Relaxed surfaces of IrRh6Mg14Cu21 (R-3)

Miller indices refer to the conventional cell with roughly a = 12.8 Å, c = 12.9 Å. A slab's termination, or an adsorbate's site, needn't be the most stable one. Unless it was free, the lattice is the bulk crystal's, which may come from another functional.

A (0001) slab (42 Cu, 2 Ir, 28 Mg and 12 Rh atoms), relaxed in RPBE with the first 42 atoms held:
84
Lattice="13.0637 0 0 6.5319 11.3135 0 0 0 21.4319" pbc="T T F"
Mg 0 0 6.087
Mg 8.375 1.64 6.056
Mg 3.765 3.24 6.056
Mg 12.134 4.849 6.078
Mg 7.455 6.433 6.056
Mg 15.861 8.084 6.078
Mg 11.196 9.694 6.078
Rh 2.793 0.536 6.477
Rh 11.203 2.151 6.477
Ir 6.532 3.771 6.503
Rh 14.931 5.389 6.477
Rh 10.266 7.002 6.477
Rh 5.599 8.627 6.477
Rh 13.995 10.236 6.477
Mg 5.6 1.082 6.974
Mg 14.011 2.697 6.986
Mg 9.327 4.309 6.974
Mg 4.669 5.923 6.974
Mg 13.064 7.542 6.994
Mg 8.394 9.145 6.986
Mg 16.787 10.786 6.986
Cu 1.404 0.268 8.636
Cu 7.935 0.266 8.633
Cu 12.13 1.082 8.636
Cu 3.266 1.886 8.626
Cu 9.798 1.886 8.626
Cu 7.466 2.689 8.617
Cu 5.128 3.503 8.617
Cu 11.661 3.505 8.62
Cu 2.795 4.309 8.633
Cu 7.002 5.121 8.617
Cu 13.529 5.118 8.624
Cu 11.197 5.927 8.628
Cu 8.866 6.739 8.633
Cu 15.396 6.733 8.628
Cu 6.532 7.542 8.626
Cu 17.261 8.346 8.62
Cu 10.731 8.352 8.624
Cu 14.931 9.158 8.624
Cu 6.062 9.964 8.636
Cu 12.598 9.967 8.628
Cu 10.269 10.776 8.62
Mg 5.598 1.077 10.267
Mg 13.995 2.691 10.273
Mg 9.332 4.31 10.267
Mg 4.666 5.927 10.267
Mg 13.064 7.542 10.27
Mg 8.396 9.162 10.273
Mg 16.8 10.775 10.273
Ir 0 0 10.789
Rh 8.395 1.622 10.79
Rh 3.739 3.233 10.79
Rh 12.131 4.848 10.789
Rh 7.462 6.459 10.79
Rh 15.864 8.081 10.789
Rh 11.197 9.698 10.789
Mg 2.797 0.538 11.363
Mg 11.2 2.153 11.363
Mg 6.532 3.771 11.375
Mg 14.931 5.387 11.374
Mg 10.264 7.003 11.374
Mg 5.599 8.623 11.363
Mg 13.997 10.237 11.374
Cu 9.338 0.522 12.879
Cu 6.972 1.343 12.875
Cu 13.542 1.378 12.857
Cu 4.681 2.138 12.875
Cu 2.315 2.966 12.879
Cu 8.872 2.985 12.875
Cu 13.086 3.763 12.879
Cu 4.209 4.604 12.875
Cu 10.708 4.571 12.871
Cu 8.415 5.367 12.875
Cu 6.043 6.191 12.875
Cu 12.6 6.221 12.873
Cu 16.815 6.988 12.871
Cu 7.943 7.826 12.879
Cu 14.44 7.801 12.873
Cu 12.151 8.605 12.873
Cu 9.78 9.413 12.879
Cu 16.326 9.451 12.879
Cu 7.486 10.21 12.857
Cu 18.163 11.039 12.857
Cu 11.668 11.068 12.871

A (0001) slab (42 Cu, 2 Ir, 28 Mg and 12 Rh atoms), relaxed in RPBE with the first 42 atoms held:
84
Lattice="13.0637 0 0 6.5319 11.3135 0 0 0 21.4319" pbc="T T F"
Cu 9.337 0.52 6.033
Cu 6.971 1.344 6.04
Cu 4.68 2.138 6.039
Cu 2.314 2.967 6.033
Cu 8.872 2.984 6.039
Cu 13.086 3.764 6.034
Cu 4.21 4.604 6.04
Cu 10.708 4.571 6.045
Cu 8.414 5.366 6.04
Cu 6.043 6.192 6.039
Cu 12.599 6.221 6.038
Cu 16.815 6.988 6.045
Cu 7.944 7.826 6.033
Cu 14.44 7.801 6.038
Cu 12.152 8.605 6.038
Cu 9.78 9.413 6.034
Cu 16.325 9.451 6.034
Cu 11.668 11.069 6.045
Cu 13.542 1.379 6.055
Cu 7.487 10.21 6.055
Cu 18.163 11.038 6.055
Mg 2.791 0.537 7.605
Mg 11.203 2.149 7.605
Mg 6.532 3.771 7.603
Mg 14.93 5.386 7.599
Mg 10.264 7.004 7.599
Mg 5.601 8.628 7.605
Mg 13.998 10.236 7.599
Ir 0 0 8.117
Rh 8.397 1.62 8.116
Rh 3.737 3.231 8.116
Rh 12.134 4.852 8.118
Rh 7.462 6.462 8.116
Rh 15.859 8.082 8.118
Rh 11.198 9.693 8.118
Mg 5.598 1.077 8.636
Mg 13.994 2.686 8.63
Mg 9.332 4.309 8.636
Mg 4.666 5.927 8.636
Mg 13.064 7.542 8.631
Mg 8.393 9.165 8.63
Mg 16.804 10.777 8.63
Cu 1.403 0.271 10.284
Cu 7.934 0.268 10.289
Cu 12.127 1.08 10.284
Cu 3.269 1.884 10.292
Cu 9.797 1.889 10.292
Cu 7.466 2.689 10.272
Cu 5.128 3.504 10.272
Cu 11.664 3.503 10.292
Cu 2.797 4.308 10.289
Cu 7.002 5.121 10.272
Cu 13.533 5.118 10.289
Cu 11.196 5.926 10.287
Cu 8.865 6.737 10.289
Cu 15.398 6.733 10.287
Cu 6.529 7.54 10.292
Cu 10.73 8.348 10.289
Cu 17.262 8.349 10.292
Cu 14.929 9.16 10.289
Cu 6.065 9.962 10.284
Cu 12.598 9.969 10.287
Cu 10.266 10.774 10.292
Mg 5.601 1.082 11.942
Mg 14.012 2.697 11.937
Mg 9.326 4.309 11.942
Mg 4.669 5.922 11.942
Mg 13.064 7.542 11.927
Mg 8.393 9.144 11.937
Mg 16.786 10.786 11.937
Rh 2.795 0.534 12.441
Rh 11.204 2.153 12.441
Ir 6.532 3.771 12.392
Rh 14.93 5.39 12.441
Rh 10.267 7.002 12.441
Rh 5.597 8.626 12.441
Rh 13.994 10.234 12.441
Mg 0 0 12.833
Mg 12.134 4.849 12.837
Mg 15.861 8.084 12.837
Mg 11.196 9.695 12.837
Mg 8.373 1.644 12.857
Mg 3.769 3.241 12.857
Mg 7.454 6.429 12.857

A (0001) slab with C added as an adsorbate (1 C, 42 Cu, 2 Ir, 28 Mg and 12 Rh atoms), relaxed in RPBE with the first 42 atoms held:
85
Lattice="13.0637 0 0 6.5319 11.3135 0 0 0 21.4319" pbc="T T F"
Cu 9.337 0.52 6.033
Cu 6.971 1.344 6.04
Cu 4.68 2.138 6.039
Cu 2.314 2.967 6.033
Cu 8.872 2.984 6.039
Cu 13.086 3.764 6.034
Cu 4.21 4.604 6.04
Cu 10.708 4.571 6.045
Cu 8.414 5.366 6.04
Cu 6.043 6.192 6.039
Cu 12.599 6.221 6.038
Cu 16.815 6.988 6.045
Cu 7.944 7.826 6.033
Cu 14.44 7.801 6.038
Cu 12.152 8.605 6.038
Cu 9.78 9.413 6.034
Cu 16.325 9.451 6.034
Cu 11.668 11.069 6.045
Cu 13.542 1.379 6.055
Cu 7.487 10.21 6.055
Cu 18.163 11.038 6.055
Mg 2.791 0.537 7.605
Mg 11.203 2.149 7.605
Mg 6.532 3.771 7.603
Mg 14.93 5.386 7.599
Mg 10.264 7.004 7.599
Mg 5.601 8.628 7.605
Mg 13.998 10.236 7.599
Ir 0 0 8.117
Rh 8.397 1.62 8.116
Rh 3.737 3.231 8.116
Rh 12.134 4.852 8.118
Rh 7.462 6.462 8.116
Rh 15.859 8.082 8.118
Rh 11.198 9.693 8.118
Mg 5.598 1.077 8.636
Mg 13.994 2.686 8.63
Mg 9.332 4.309 8.636
Mg 4.666 5.927 8.636
Mg 13.064 7.542 8.631
Mg 8.393 9.165 8.63
Mg 16.804 10.777 8.63
Cu 7.002 5.133 10.212
Cu 1.397 0.277 10.278
Cu 7.905 0.274 10.306
Cu 12.117 1.066 10.289
Cu 3.287 1.876 10.31
Cu 9.785 1.875 10.308
Cu 7.472 2.714 10.271
Cu 5.138 3.516 10.27
Cu 11.665 3.49 10.294
Cu 2.803 4.297 10.301
Cu 13.536 5.104 10.288
Cu 11.198 5.912 10.287
Cu 8.861 6.725 10.299
Cu 15.399 6.727 10.29
Cu 6.528 7.534 10.306
Cu 10.721 8.334 10.278
Cu 17.258 8.353 10.292
Cu 14.929 9.159 10.28
Cu 12.589 9.949 10.288
Cu 6.069 9.956 10.279
Cu 10.255 10.758 10.293
Mg 14.025 2.683 11.948
Mg 9.337 4.299 11.919
Mg 4.658 5.924 11.918
Mg 13.064 7.516 11.924
Mg 8.383 9.136 11.925
Mg 5.557 0.968 11.96
Mg 16.76 10.782 11.953
Rh 2.758 0.494 12.439
Rh 11.188 2.137 12.447
Ir 6.54 3.801 12.443
Rh 14.936 5.367 12.443
Rh 10.279 6.991 12.441
Rh 5.584 8.637 12.443
Rh 13.991 10.177 12.438
Mg 12.129 4.823 12.843
Mg 15.86 8.06 12.847
Mg 19.579 11.302 12.844
Mg 8.324 1.593 12.92
Mg 3.769 3.18 12.923
Mg 7.464 6.452 12.872
Mg 11.176 9.635 12.86
C 6.098 2.552 13.64

A (0001) slab with C added as an adsorbate (1 C, 42 Cu, 2 Ir, 28 Mg and 12 Rh atoms), relaxed in RPBE with the first 42 atoms held:
85
Lattice="13.0637 0 0 6.5319 11.3135 0 0 0 21.4319" pbc="T T F"
Cu 9.337 0.52 6.033
Cu 6.971 1.344 6.04
Cu 4.68 2.138 6.039
Cu 2.314 2.967 6.033
Cu 8.872 2.984 6.039
Cu 13.086 3.764 6.034
Cu 4.21 4.604 6.04
Cu 10.708 4.571 6.045
Cu 8.414 5.366 6.04
Cu 6.043 6.192 6.039
Cu 12.599 6.221 6.038
Cu 16.815 6.988 6.045
Cu 7.944 7.826 6.033
Cu 14.44 7.801 6.038
Cu 12.152 8.605 6.038
Cu 9.78 9.413 6.034
Cu 16.325 9.451 6.034
Cu 11.668 11.069 6.045
Cu 13.542 1.379 6.055
Cu 7.487 10.21 6.055
Cu 18.163 11.038 6.055
Mg 2.791 0.537 7.605
Mg 11.203 2.149 7.605
Mg 6.532 3.771 7.603
Mg 14.93 5.386 7.599
Mg 10.264 7.004 7.599
Mg 5.601 8.628 7.605
Mg 13.998 10.236 7.599
Ir 0 0 8.117
Rh 8.397 1.62 8.116
Rh 3.737 3.231 8.116
Rh 12.134 4.852 8.118
Rh 7.462 6.462 8.116
Rh 15.859 8.082 8.118
Rh 11.198 9.693 8.118
Mg 5.598 1.077 8.636
Mg 13.994 2.686 8.63
Mg 9.332 4.309 8.636
Mg 4.666 5.927 8.636
Mg 13.064 7.542 8.631
Mg 8.393 9.165 8.63
Mg 16.804 10.777 8.63
Cu 1.399 0.281 10.283
Cu 7.93 0.269 10.285
Cu 12.121 1.071 10.283
Cu 3.268 1.886 10.29
Cu 9.797 1.888 10.29
Cu 7.471 2.694 10.275
Cu 5.13 3.496 10.275
Cu 11.672 3.499 10.289
Cu 2.8 4.311 10.285
Cu 6.995 5.123 10.275
Cu 13.535 5.116 10.285
Cu 11.199 5.924 10.284
Cu 8.866 6.733 10.285
Cu 15.398 6.737 10.284
Cu 6.531 7.54 10.29
Cu 10.727 8.348 10.285
Cu 17.261 8.359 10.289
Cu 14.93 9.164 10.285
Cu 6.076 9.961 10.283
Cu 12.594 9.967 10.284
Cu 10.258 10.769 10.289
Mg 5.59 1.056 11.896
Mg 14.008 2.699 11.935
Mg 9.354 4.313 11.896
Mg 4.651 5.945 11.896
Mg 13.064 7.542 11.925
Mg 8.397 9.146 11.935
Mg 16.786 10.782 11.935
Rh 2.789 0.534 12.437
Rh 11.207 2.148 12.437
Rh 14.926 5.394 12.436
Rh 10.272 7.003 12.436
Rh 5.6 8.631 12.437
Rh 13.993 10.23 12.436
Ir 6.532 3.771 12.544
Mg 0 0 12.845
Mg 8.388 1.622 12.843
Mg 3.742 3.238 12.843
Mg 12.126 4.847 12.845
Mg 7.465 6.453 12.843
Mg 15.867 8.078 12.845
Mg 11.198 9.702 12.845
C 6.532 3.771 14.288

A (3-1-21) slab (42 Cu, 2 Ir, 28 Mg and 12 Rh atoms), relaxed in RPBE with the first 21 atoms held:
84
Lattice="8.72 0 0 3.1969 18.2428 0 0 0 22.4727" pbc="T T F"
Mg 2.454 0.728 10.718
Mg 6.654 3.338 10.714
Mg 2.116 5.937 10.713
Mg 6.319 8.544 10.72
Mg 10.507 11.156 10.725
Mg 5.985 13.755 10.72
Mg 10.18 16.361 10.718
Cu 5.392 0.677 11.236
Cu 0.861 3.295 11.237
Cu 5.052 5.895 11.236
Cu 9.253 8.498 11.236
Cu 4.734 11.1 11.236
Cu 8.924 13.7 11.235
Cu 4.393 16.318 11.237
Mg 7.998 5.839 11.747
Mg 8.326 0.634 11.754
Mg 3.801 3.24 11.753
Mg 3.467 8.451 11.753
Mg 7.67 11.058 11.759
Mg 3.132 13.657 11.759
Mg 7.331 16.267 11.755
Cu 8.3 0.664 7.162
Cu 3.784 3.298 7.159
Cu 7.632 11.097 7.16
Cu 3.126 13.712 7.163
Mg 2.402 0.824 7.838
Mg 6.629 3.412 7.847
Mg 10.458 11.239 7.841
Mg 5.946 13.806 7.84
Mg 10.158 16.417 7.848
Mg 2.055 5.972 7.871
Mg 6.268 8.631 7.881
Cu 6.765 0.79 9.133
Cu 8.839 2.135 9.113
Cu 2.227 3.442 9.112
Cu 4.349 4.721 9.122
Cu 6.465 6.015 9.141
Cu 8.553 7.283 9.144
Cu 1.937 8.59 9.144
Cu 6.098 11.211 9.132
Cu 8.18 12.55 9.122
Cu 10.29 13.86 9.12
Cu 3.697 15.128 9.141
Rh 4.495 2.098 9.233
Cu 3.997 9.889 9.162
Rh 8.384 9.921 9.233
Rh 3.83 12.512 9.237
Cu 5.803 16.428 9.157
Cu 7.868 17.716 9.151
Rh 3.529 17.75 9.243
Ir 8.679 4.732 9.289
Rh 4.177 7.327 9.264
Rh 8.027 15.154 9.278
Rh 1.772 1.843 13.2
Rh 5.961 4.475 13.24
Rh 1.405 7.079 13.242
Rh 5.608 9.663 13.205
Ir 9.827 12.278 13.195
Rh 5.267 14.896 13.246
Rh 9.461 17.471 13.205
Cu 3.988 0.544 13.332
Cu 6.096 1.848 13.346
Cu 8.22 3.133 13.345
Cu 1.61 4.449 13.348
Cu 3.691 5.783 13.339
Cu 5.793 7.101 13.311
Cu 7.851 8.406 13.33
Cu 9.95 9.72 13.325
Cu 3.321 10.981 13.324
Cu 9.66 14.895 13.342
Cu 2.987 16.223 13.329
Cu 5.093 17.523 13.332
Cu 5.447 12.267 13.351
Cu 7.561 13.57 13.371
Mg 8.346 0.576 14.599
Mg 3.853 3.191 14.627
Mg 8.055 5.751 14.629
Mg 3.52 8.367 14.591
Mg 7.726 11.022 14.605
Mg 3.174 13.55 14.596
Mg 7.384 16.159 14.595
Cu 6.687 3.258 15.307
Cu 2.159 5.898 15.312
Cu 5.996 13.7 15.316

A (3-1-21) slab with C added as an adsorbate (1 C, 42 Cu, 2 Ir, 28 Mg and 12 Rh atoms), relaxed in RPBE with the first 53 atoms held:
85
Lattice="8.72 0 0 3.1969 18.2428 0 0 0 22.4727" pbc="T T F"
Cu 8.3 0.664 5.912
Cu 3.784 3.298 5.909
Cu 7.632 11.097 5.91
Cu 3.126 13.712 5.913
Mg 2.402 0.824 6.588
Mg 6.629 3.412 6.597
Mg 2.055 5.972 6.621
Mg 6.268 8.631 6.631
Mg 10.458 11.239 6.591
Mg 5.946 13.806 6.59
Mg 10.158 16.417 6.598
Cu 6.765 0.79 7.883
Cu 8.839 2.135 7.863
Cu 2.227 3.442 7.862
Cu 4.349 4.721 7.872
Cu 6.465 6.015 7.891
Cu 8.553 7.283 7.894
Cu 1.937 8.59 7.894
Cu 3.997 9.889 7.912
Cu 6.098 11.211 7.882
Cu 8.18 12.55 7.872
Cu 10.29 13.86 7.87
Cu 3.697 15.128 7.891
Cu 5.803 16.428 7.907
Cu 7.868 17.716 7.901
Rh 4.495 2.098 7.983
Ir 8.679 4.732 8.039
Rh 4.177 7.327 8.014
Rh 8.384 9.921 7.983
Rh 3.83 12.512 7.987
Rh 8.027 15.154 8.028
Rh 3.529 17.75 7.993
Mg 2.454 0.728 9.468
Mg 6.654 3.338 9.464
Mg 2.116 5.937 9.463
Mg 6.319 8.544 9.47
Mg 10.507 11.156 9.475
Mg 5.985 13.755 9.47
Mg 10.18 16.361 9.468
Cu 5.392 0.677 9.986
Cu 0.861 3.295 9.987
Cu 5.052 5.895 9.986
Cu 9.253 8.498 9.986
Cu 4.734 11.1 9.986
Cu 8.924 13.7 9.985
Cu 4.393 16.318 9.987
Mg 8.326 0.634 10.504
Mg 3.801 3.24 10.503
Mg 7.998 5.839 10.497
Mg 3.467 8.451 10.503
Mg 7.67 11.058 10.509
Mg 3.132 13.657 10.509
Mg 7.331 16.267 10.505
Rh 1.772 1.83 11.949
Rh 5.634 9.65 11.942
Rh 9.462 17.473 11.944
Rh 5.975 4.473 11.993
Rh 1.422 7.06 11.984
Rh 5.268 14.896 11.998
Cu 3.989 0.543 12.083
Cu 6.095 1.848 12.098
Cu 8.228 3.125 12.099
Cu 1.62 4.434 12.087
Cu 3.704 5.763 12.087
Cu 5.798 7.093 12.06
Cu 7.86 8.37 12.073
Cu 5.46 12.276 12.076
Ir 9.793 12.317 12.071
Cu 7.553 13.597 12.137
Cu 9.657 14.91 12.114
Cu 2.985 16.229 12.077
Cu 5.096 17.513 12.091
Cu 9.976 9.617 12.193
Cu 3.421 10.893 12.151
Mg 8.337 0.563 13.348
C 10.576 11.173 13.273
Mg 7.383 16.178 13.348
Mg 3.857 3.185 13.379
Mg 8.069 5.757 13.379
Mg 3.565 8.321 13.371
Mg 7.586 10.981 13.374
Mg 3.216 13.608 13.383
Cu 6.694 3.259 14.06
Cu 2.17 5.876 14.054
Cu 5.98 13.68 14.073

A (3-1-21) slab with C added as an adsorbate (1 C, 42 Cu, 2 Ir, 28 Mg and 12 Rh atoms), relaxed in RPBE with the first 52 atoms held:
85
Lattice="8.72 0 0 3.1969 18.2428 0 0 0 22.4727" pbc="T T F"
Cu 6.687 3.258 5.915
Cu 2.159 5.898 5.911
Cu 5.996 13.7 5.907
Mg 8.346 0.576 6.623
Mg 3.853 3.191 6.596
Mg 8.055 5.751 6.593
Mg 3.52 8.367 6.632
Mg 7.726 11.022 6.617
Mg 3.174 13.55 6.627
Mg 7.384 16.159 6.628
Cu 3.988 0.544 7.89
Cu 6.096 1.848 7.877
Cu 8.22 3.133 7.878
Cu 1.61 4.449 7.875
Cu 3.691 5.783 7.884
Cu 5.793 7.101 7.912
Cu 7.851 8.406 7.893
Cu 9.95 9.72 7.897
Cu 3.321 10.981 7.899
Cu 5.447 12.267 7.871
Cu 7.561 13.57 7.852
Cu 9.66 14.895 7.881
Cu 2.987 16.223 7.894
Cu 5.093 17.523 7.891
Rh 1.772 1.843 8.022
Rh 5.961 4.475 7.983
Rh 1.405 7.079 7.981
Rh 5.608 9.663 8.018
Ir 9.827 12.278 8.028
Rh 5.267 14.896 7.977
Rh 9.461 17.471 8.018
Mg 8.326 0.634 9.468
Mg 3.801 3.24 9.47
Mg 7.998 5.839 9.475
Mg 3.467 8.451 9.47
Mg 7.67 11.058 9.463
Mg 3.132 13.657 9.464
Mg 7.331 16.267 9.468
Cu 5.392 0.677 9.987
Cu 0.861 3.295 9.985
Cu 5.052 5.895 9.986
Cu 9.253 8.498 9.986
Cu 4.734 11.1 9.986
Cu 8.924 13.7 9.987
Cu 4.393 16.318 9.986
Mg 2.454 0.728 10.505
Mg 6.654 3.338 10.509
Mg 2.116 5.937 10.509
Mg 6.319 8.544 10.503
Mg 10.507 11.156 10.497
Mg 5.985 13.755 10.503
Mg 10.18 16.361 10.504
Cu 2.316 3.26 11.854
Rh 4.263 7.338 11.936
Rh 8.037 15.142 11.949
Cu 8.826 2.044 12.043
Cu 8.584 7.249 12.043
Cu 1.964 8.602 12.046
Rh 8.396 9.887 11.995
Rh 3.837 12.494 11.989
Rh 3.533 17.718 11.97
Cu 6.759 0.753 12.115
Rh 4.52 2.082 12.064
Cu 4.41 4.696 12.078
Cu 6.539 5.939 12.071
Cu 4.019 9.877 12.072
Cu 6.114 11.195 12.081
Cu 8.191 12.528 12.09
Cu 10.297 13.836 12.1
Cu 3.704 15.104 12.079
Cu 5.808 16.399 12.058
Cu 7.864 17.705 12.069
Ir 8.857 4.682 12.27
Mg 2.426 0.757 13.394
Mg 6.561 3.356 13.388
Mg 6.302 8.587 13.353
Mg 10.466 11.212 13.383
Mg 5.955 13.775 13.379
Mg 10.181 16.385 13.373
C 1.447 4.249 13.485
Mg 2.346 6.342 13.469
Cu 3.235 3.555 14.001
Cu 8.323 0.617 14.063
Cu 7.643 11.076 14.057
Cu 3.128 13.691 14.061
